Relaxed structures from a DFT study of Bi on As's site at the Ga core of the 90° Shockley partial in GaAs (F-43m)

They can include metastable forms and reference structures, such as a clean host or a free molecule. Learned potentials proposed many of the starting structures, and made any amorphous part.

The defect in the dipole's cell (As287BiGa288, charge +2), relaxed in r2SCAN:
576
Lattice="19.6274 -19.6999 0.0151 21.968 19.6999 -0.0305 0 0 16.0337" pbc="T T T"
Ga 18.004 -12.71 0.008
As 10.981 -10.272 0.014
As 17.968 -10.249 0.009
As 24.881 -10.244 0.006
Ga 20.287 -9.434 0.008
Ga 27.18 -9.435 0
As 20.318 -6.975 0.012
As 27.198 -6.988 0.007
Ga 8.589 -6.151 0.002
Ga 22.636 -6.154 0.009
Ga 29.5 -6.194 0.023
Ga 15.689 -6.139 0.015
As 15.797 -3.674 0.029
As 22.754 -3.694 0.009
As 29.558 -3.739 0.014
Ga 18.167 -2.867 0.021
Ga 25.075 -2.863 0
As 3.426 -0.432 0.019
As 18.492 -0.419 0.045
Ga 20.831 0.424 0.011
As 35.452 2.823 -0.001
As 21.139 2.869 0.007
Ga 23.474 3.704 0
Ga 37.763 3.708 -0.018
Ga 16.677 3.78 -0.001
As 30.603 6.093 0.027
As 16.723 6.208 0.007
As 23.582 6.158 0
Ga 32.942 6.941 -0.007
Ga 19.018 7.003 -0.001
Ga 25.913 6.966 0.001
As 12.134 9.434 -0.013
As 19.026 9.446 0.003
As 25.945 9.426 -0.005
Ga 14.433 10.222 0.027
Ga 28.27 10.239 0.005
Ga 21.323 10.265 -0.008
As 21.275 12.718 -0.014
As 28.24 12.705 -0.018
Ga 16.689 13.471 -0.01
Ga 23.576 13.533 -0.022
Ga 18.85 16.801 -0.026
Ga 30.59 3.609 0.083
As 14.403 12.657 0.07
Ga 31.87 -3.012 0.215
Ga 13.956 0.655 0.204
As 32.432 -0.624 0.721
Ga 11.642 0.784 0.958
As 34.726 -0.616 1.736
As 11.006 3.013 1.832
As 12.175 -3.575 1.907
As 28.786 -0.477 1.949
Ga 24.319 0.424 1.94
Ga 6.525 3.727 1.944
Ga 13.246 3.89 1.935
As 16.992 -16.818 2.005
Ga 19.295 -15.985 2.007
As 19.175 -13.534 2.008
As 26.062 -13.529 1.994
Ga 14.473 -12.753 2.013
Ga 21.478 -12.715 2.005
As 14.465 -10.27 2.01
As 21.44 -10.261 2.008
As 28.31 -10.261 2
Ga 30.615 -9.496 2.004
Ga 9.813 -9.426 2.019
Ga 16.797 -9.437 2.016
Ga 23.741 -9.436 2.009
As 30.603 -7.073 2.011
As 16.832 -6.966 2.026
As 23.766 -6.984 2.01
As 9.814 -6.938 2.003
Ga 19.17 -6.156 2.019
Ga 26.069 -6.173 2.007
Ga 12.157 -6.073 1.955
As 4.988 -3.712 2.002
As 19.292 -3.693 2.028
As 26.16 -3.718 2.002
Ga 35.104 -3.034 2.006
Ga 7.305 -2.887 2.008
Ga 21.634 -2.862 2.01
Ga 28.464 -2.932 2.015
Ga 14.616 -2.828 2.016
As 6.942 -0.427 2.034
As 21.958 -0.414 1.998
Ga 4.577 0.416 2.008
Ga 39.281 0.43 1.964
As 4.26 2.869 1.985
As 17.706 2.88 2.017
As 24.634 2.868 1.992
Ga 34.16 3.566 2.004
Ga 20.023 3.701 2.013
Ga 27.01 3.661 1.998
As 27.086 6.127 2
As 34.104 6.064 1.991
As 20.126 6.155 2.007
As 13.286 6.291 1.996
Ga 29.435 6.924 2.037
Ga 8.711 7.008 1.959
Ga 15.595 7.018 2.009
Ga 22.436 6.981 2.003
As 15.589 9.445 2.027
As 22.466 9.437 1.999
As 29.456 9.408 2.009
Ga 17.881 10.256 2.009
Ga 24.78 10.251 1.996
As 17.834 12.699 2.006
As 24.743 12.711 1.986
Ga 20.12 13.528 1.993
Ga 27.058 13.526 1.985
As 20.007 15.98 1.979
Ga 22.286 16.815 1.971
As 21.973 19.273 1.972
Ga 32.888 -6.295 2.117
As 15.074 -0.387 2.103
Ga 17.426 0.43 2.07
As 31.711 2.766 2.136
As 32.851 -3.866 2.24
Ga 31.032 0.394 2.451
Bi 10.962 -0.277 3.555
As 38.081 -0.429 3.905
Ga 27.641 0.402 3.904
Ga 35.696 0.414 3.873
Ga 9.921 3.781 3.902
As 20.457 -16.825 4.007
Ga 22.747 -15.994 4.005
As 15.68 -13.547 4.011
As 22.627 -13.546 4.008
Ga 18.001 -12.72 4.01
Ga 24.916 -12.726 4.001
As 10.978 -10.281 4.022
As 17.97 -10.26 4.013
As 24.87 -10.281 4.008
Ga 27.16 -9.475 4.003
Ga 13.299 -9.407 4.005
Ga 20.288 -9.443 4.011
As 20.322 -6.985 4.014
As 27.156 -7.044 4.01
As 13.312 -6.914 3.988
Ga 29.464 -6.33 4.015
Ga 22.636 -6.158 4.011
Ga 8.609 -6.144 4.014
Ga 15.667 -6.12 4.027
As 29.455 -3.917 4.003
As 36.237 -3.763 4.03
As 8.566 -3.671 4.006
As 22.752 -3.702 4.008
As 15.756 -3.645 4.04
Ga 3.786 -2.896 4.006
Ga 10.955 -2.946 3.967
Ga 18.145 -2.852 4.026
Ga 25.068 -2.878 4.002
As 3.467 -0.437 3.998
As 25.34 -0.426 3.977
Ga 1.14 0.422 3.986
Ga 20.849 0.422 4.027
Ga 8.075 0.53 3.973
As 28.149 2.822 4.025
As 7.664 2.94 3.97
As 21.148 2.869 4.011
As 35.423 2.855 3.991
As 14.276 2.996 3.976
Ga 16.614 3.732 4.016
Ga 23.484 3.696 4
Ga 37.761 3.697 3.971
As 9.873 6.216 3.957
As 16.69 6.177 4.02
As 23.588 6.153 4.003
Ga 32.941 6.927 4.004
Ga 12.151 7.043 4.005
Ga 18.996 6.979 4.011
Ga 25.918 6.963 4.001
As 19.016 9.427 4.009
As 25.949 9.427 3.998
As 12.131 9.463 4.014
Ga 14.444 10.21 4.042
Ga 28.276 10.242 4.006
Ga 21.315 10.254 4.005
As 21.272 12.708 3.998
As 28.253 12.713 3.99
Ga 16.69 13.489 4.019
Ga 23.573 13.526 3.991
As 23.457 15.981 3.978
Ga 18.853 16.82 3.976
As 18.48 -0.405 4.087
Ga 14.035 0.579 4.082
Ga 30.571 3.602 4.131
As 30.596 6.085 4.071
As 14.422 12.635 4.081
Ga 31.664 -3.041 4.244
As 31.148 -0.639 4.772
As 28.845 -0.624 5.763
As 34.777 -0.48 5.92
Ga 39.256 0.422 5.917
As 21.985 19.282 5.946
As 16.972 -16.824 6.008
Ga 19.284 -15.995 6.008
As 19.166 -13.541 6.015
As 26.069 -13.522 6.006
Ga 14.51 -12.71 6.015
Ga 21.472 -12.723 6.013
As 21.432 -10.269 6.017
As 28.315 -10.257 6.004
As 14.483 -10.242 6.006
Ga 30.612 -9.47 6.036
Ga 9.812 -9.433 6.031
Ga 16.812 -9.428 6.015
Ga 23.733 -9.447 6.009
As 16.846 -6.965 6.013
As 23.752 -6.998 6.015
As 30.601 -7.044 6.042
As 9.811 -6.946 6.024
Ga 19.181 -6.155 6.016
Ga 26.055 -6.202 6.014
Ga 12.156 -6.101 6.016
As 26.121 -3.758 6.014
As 4.998 -3.71 6.011
As 19.303 -3.698 6.013
As 12.185 -3.609 6.004
Ga 28.42 -3.027 5.988
Ga 7.314 -2.877 6.005
Ga 21.643 -2.867 6.013
Ga 35.078 -2.941 6.016
Ga 14.592 -2.789 6.045
As 6.964 -0.41 5.966
As 21.969 -0.42 6.018
Ga 4.603 0.419 5.97
Ga 24.294 0.435 5.998
Ga 10.964 0.718 6.008
As 4.276 2.871 5.986
As 17.691 2.879 6.025
As 24.617 2.877 6.011
As 10.997 3.1 6.002
Ga 6.538 3.736 6
Ga 20.019 3.695 6.012
Ga 26.976 3.689 6.002
Ga 34.24 3.684 6.034
Ga 13.312 3.837 6.038
As 27.074 6.147 6.013
As 34.157 6.144 6.008
As 20.125 6.153 6.015
As 13.282 6.253 6.015
Ga 8.721 7.007 5.97
Ga 15.589 7.007 6.035
Ga 22.439 6.976 6.008
Ga 29.419 6.951 6.049
As 15.587 9.437 6.047
As 22.469 9.434 6.008
As 29.449 9.424 6.02
Ga 17.883 10.242 6.016
Ga 24.784 10.248 6.004
As 17.845 12.682 6.011
As 24.748 12.71 5.996
Ga 20.123 13.536 6
Ga 27.064 13.526 5.995
As 20.01 15.991 5.984
Ga 22.293 16.824 5.981
Ga 32.898 -6.282 6.096
Ga 17.288 0.44 6.074
As 31.912 2.82 6.149
As 32.865 -3.852 6.173
As 14.831 -0.316 6.207
Ga 32.551 0.441 6.456
As 10.203 -0.458 7.935
As 25.496 -0.423 7.939
Ga 27.892 0.415 7.898
Ga 35.933 0.39 7.874
As 20.455 -16.826 8.007
Ga 22.745 -15.998 8.007
As 15.684 -13.534 8.022
As 22.635 -13.543 8.011
Ga 18.004 -12.71 8.022
Ga 24.916 -12.688 8.002
As 10.98 -10.273 8.038
As 17.968 -10.25 8.023
As 24.883 -10.243 8.01
Ga 13.312 -9.436 8.017
Ga 20.287 -9.435 8.021
Ga 27.182 -9.433 8.007
As 13.348 -6.962 7.998
As 20.318 -6.975 8.025
As 27.198 -6.987 8.019
Ga 8.592 -6.155 8.031
Ga 22.636 -6.155 8.02
Ga 29.5 -6.194 8.039
Ga 15.69 -6.141 8.016
As 36.229 -3.787 8.003
As 8.507 -3.691 8.032
As 15.803 -3.675 8.004
As 22.755 -3.694 8.02
As 29.557 -3.739 8.032
Ga 3.816 -2.872 8.022
Ga 10.841 -2.881 7.957
Ga 18.172 -2.867 8.016
Ga 25.075 -2.863 8.012
As 3.532 -0.41 8.012
As 18.504 -0.42 8.013
As 38.231 -0.436 7.952
Ga 1.158 0.419 7.987
Ga 7.906 0.449 8.047
Ga 20.838 0.425 7.997
As 35.453 2.824 8.015
As 7.655 2.908 8.005
As 21.141 2.871 8.018
As 28.185 2.851 7.983
As 14.388 3.026 8.047
Ga 23.476 3.706 8.013
Ga 37.764 3.709 7.996
Ga 9.878 3.849 8.035
Ga 16.67 3.776 8.042
As 30.603 6.092 8.046
As 16.724 6.206 8.036
As 23.583 6.16 8.017
As 9.846 6.262 7.994
Ga 32.941 6.94 8.015
Ga 12.149 7.026 8.024
Ga 19.02 7.005 8.024
Ga 25.914 6.968 8.018
As 12.137 9.445 8.017
As 19.03 9.449 8.023
As 25.946 9.429 8.014
Ga 28.272 10.242 8.024
Ga 21.328 10.27 8.013
As 21.284 12.725 8.005
As 28.243 12.709 8.008
Ga 16.691 13.474 8.009
Ga 23.587 13.544 8.001
As 23.48 16.001 7.987
Ga 18.852 16.802 7.99
Ga 30.589 3.609 8.101
Ga 14.437 10.228 8.053
As 14.405 12.662 8.09
Ga 31.869 -3.012 8.232
Ga 13.873 0.655 8.343
As 32.429 -0.624 8.739
Ga 11.683 0.638 9.498
As 34.725 -0.614 9.751
As 12.255 -3.601 9.906
Ga 24.318 0.425 9.949
As 16.996 -16.816 10.015
Ga 19.299 -15.984 10.016
As 19.177 -13.532 10.02
As 26.048 -13.494 10.002
Ga 14.476 -12.753 10.03
Ga 21.481 -12.714 10.016
As 14.468 -10.271 10.028
As 21.439 -10.259 10.02
As 28.302 -10.23 10.017
Ga 30.613 -9.485 10.03
Ga 9.816 -9.411 10.045
Ga 16.799 -9.434 10.029
Ga 23.74 -9.436 10.019
As 30.602 -7.063 10.031
As 16.832 -6.961 10.034
As 23.764 -6.983 10.023
As 9.828 -6.917 10.032
Ga 19.171 -6.152 10.03
Ga 26.066 -6.17 10.018
Ga 12.179 -6.086 9.976
As 5.025 -3.68 10.034
As 19.291 -3.689 10.033
As 26.156 -3.715 10.018
Ga 35.104 -3.031 10.023
Ga 21.632 -2.86 10.02
Ga 28.461 -2.93 10.032
Ga 14.689 -2.813 10.008
As 28.781 -0.475 9.967
As 21.958 -0.411 9.999
Ga 4.641 0.425 10.048
Ga 39.294 0.433 9.962
As 4.243 2.872 10.004
As 17.735 2.877 10.037
As 24.637 2.87 10.005
As 10.992 2.963 9.976
Ga 34.161 3.566 10.021
Ga 20.037 3.707 10.03
Ga 27.011 3.664 10.014
Ga 6.485 3.771 9.982
Ga 13.234 3.858 10.017
As 27.09 6.133 10.016
As 34.106 6.064 10.009
As 20.137 6.16 10.026
As 13.283 6.268 10.037
Ga 8.694 7.048 9.989
Ga 15.59 7.008 10.04
Ga 22.445 6.99 10.022
As 15.588 9.439 10.05
As 22.476 9.446 10.018
As 29.462 9.419 10.028
Ga 17.879 10.253 10.028
Ga 24.79 10.267 10.016
As 17.835 12.698 10.024
As 24.761 12.728 10.008
Ga 20.121 13.53 10.01
Ga 27.078 13.557 10.014
As 20.009 15.983 9.994
Ga 22.289 16.819 9.986
As 21.993 19.278 9.956
Ga 32.889 -6.29 10.136
Ga 7.341 -2.808 10.067
As 15.22 -0.399 10.087
Ga 17.509 0.423 10.058
Ga 29.438 6.931 10.056
As 7.02 -0.347 10.163
As 31.711 2.766 10.154
As 32.851 -3.862 10.258
Ga 31.028 0.395 10.47
As 11.818 -0.389 11.736
Ga 11.182 -2.776 11.95
As 38.09 -0.426 11.909
Ga 27.634 0.403 11.922
Ga 35.702 0.415 11.885
As 20.442 -16.824 12.022
Ga 22.728 -15.989 12.024
As 15.684 -13.545 12.027
As 22.618 -13.541 12.024
Ga 18.004 -12.716 12.025
Ga 24.903 -12.712 12.021
As 10.984 -10.277 12.04
As 17.97 -10.255 12.029
As 24.862 -10.269 12.025
Ga 27.149 -9.455 12.021
Ga 13.306 -9.405 12.026
Ga 20.289 -9.439 12.027
As 20.319 -6.98 12.031
As 27.15 -7.028 12.027
As 13.325 -6.915 12.012
Ga 29.46 -6.322 12.033
Ga 22.634 -6.156 12.028
Ga 15.678 -6.117 12.042
Ga 8.67 -6.021 12.037
As 29.453 -3.911 12.021
As 36.237 -3.761 12.045
As 22.745 -3.699 12.026
As 8.696 -3.505 12.035
Ga 3.778 -2.884 12.021
Ga 18.16 -2.851 12.043
Ga 25.062 -2.877 12.02
As 3.436 -0.429 11.994
As 25.329 -0.423 11.996
Ga 1.122 0.422 11.986
Ga 20.879 0.423 12.043
As 28.147 2.824 12.042
As 14.307 2.885 11.99
As 21.166 2.873 12.026
As 35.427 2.855 12.006
As 7.579 3.013 11.997
Ga 16.602 3.702 12.031
Ga 23.497 3.704 12.016
Ga 37.766 3.697 11.986
Ga 9.853 3.84 11.976
As 16.692 6.152 12.037
As 23.602 6.164 12.019
As 9.848 6.263 11.974
Ga 32.943 6.93 12.021
Ga 12.139 7.045 12.032
Ga 18.993 6.971 12.028
Ga 25.932 6.983 12.018
As 19.016 9.421 12.026
As 12.13 9.466 12.033
As 25.971 9.452 12.015
Ga 21.313 10.253 12.022
Ga 28.302 10.288 12.023
As 21.272 12.707 12.014
As 28.305 12.774 12.01
Ga 16.69 13.49 12.035
Ga 23.572 13.528 12.007
As 23.453 15.982 11.993
Ga 18.852 16.822 11.989
As 15.777 -3.646 12.057
As 18.532 -0.408 12.096
Ga 14.103 0.415 12.089
Ga 30.572 3.603 12.148
As 30.598 6.088 12.087
Ga 14.442 10.211 12.06
As 14.422 12.636 12.098
Ga 8.067 0.622 12.231
Ga 31.663 -3.038 12.261
As 31.146 -0.637 12.79
Ga 10.287 0.612 13.297
As 28.842 -0.622 13.781
As 34.784 -0.478 13.935
Ga 39.248 0.42 13.93
As 10.95 2.925 13.931
As 16.967 -16.825 14.026
Ga 19.277 -15.993 14.028
As 19.164 -13.539 14.034
As 26.044 -13.497 14.036
Ga 14.514 -12.709 14.033
Ga 21.47 -12.72 14.033
As 21.43 -10.266 14.036
As 14.486 -10.241 14.027
As 28.303 -10.232 14.021
Ga 30.607 -9.463 14.05
Ga 9.817 -9.415 14.041
Ga 16.814 -9.423 14.035
Ga 23.731 -9.446 14.033
As 16.845 -6.959 14.038
As 23.75 -6.996 14.036
As 9.827 -6.921 14.036
Ga 19.18 -6.151 14.039
Ga 26.052 -6.2 14.037
Ga 12.171 -6.072 14.032
As 26.117 -3.755 14.034
As 4.993 -3.712 14.015
As 19.299 -3.693 14.044
As 12.227 -3.58 14.039
Ga 28.417 -3.025 14.006
Ga 21.64 -2.864 14.037
Ga 35.079 -2.94 14.032
Ga 7.293 -2.822 14.003
As 6.738 -0.407 14.017
Ga 4.46 0.417 14.025
Ga 24.291 0.436 14.025
As 4.231 2.877 14.014
As 17.716 2.874 14.035
As 24.619 2.879 14.031
Ga 13.237 3.739 13.986
Ga 20.032 3.696 14.026
Ga 26.977 3.692 14.02
Ga 34.243 3.683 14.049
Ga 6.486 3.767 14.018
As 34.161 6.144 14.023
As 13.262 6.182 14.012
As 20.132 6.152 14.029
As 27.078 6.152 14.03
Ga 8.696 7.04 13.978
Ga 15.563 6.976 14.037
Ga 22.443 6.977 14.022
As 22.471 9.434 14.022
As 29.457 9.436 14.034
Ga 17.872 10.229 14.029
Ga 24.786 10.25 14.018
As 17.838 12.672 14.026
As 24.748 12.709 14.009
Ga 20.115 13.529 14.014
Ga 27.062 13.532 14.004
As 20.001 15.986 13.998
Ga 22.281 16.822 13.993
As 21.97 19.281 13.954
As 30.6 -7.038 14.058
Ga 32.897 -6.28 14.111
Ga 14.638 -2.795 14.084
As 21.964 -0.416 14.054
Ga 17.363 0.43 14.096
Ga 29.422 6.959 14.063
As 15.576 9.414 14.059
As 32.866 -3.849 14.189
As 14.986 -0.345 14.211
As 31.914 2.821 14.165
Ga 32.555 0.441 14.471
As 10.14 -0.42 15.566
Ga 10.807 -2.801 15.939
Ga 27.892 0.415 15.917
Ga 35.935 0.389 15.893
Ga 9.854 3.834 15.903
As 20.44 -16.826 16.034
Ga 22.729 -15.993 16.032
As 15.684 -13.535 16.041
As 22.628 -13.539 16.037
Ga 24.911 -12.688 16.037
Ga 13.31 -9.428 16.035
As 13.343 -6.951 16.019
As 36.228 -3.789 16.019
As 8.498 -3.69 16.015
Ga 3.791 -2.885 16.023
As 25.496 -0.423 15.962
As 38.234 -0.436 15.973
Ga 1.09 0.415 16.025
Ga 7.873 0.404 15.989
As 7.639 2.879 15.985
As 28.186 2.851 16.001
As 14.394 3.036 16.016
As 9.837 6.25 15.97
Ga 12.141 7.012 16.003
As 23.46 15.988 15.998
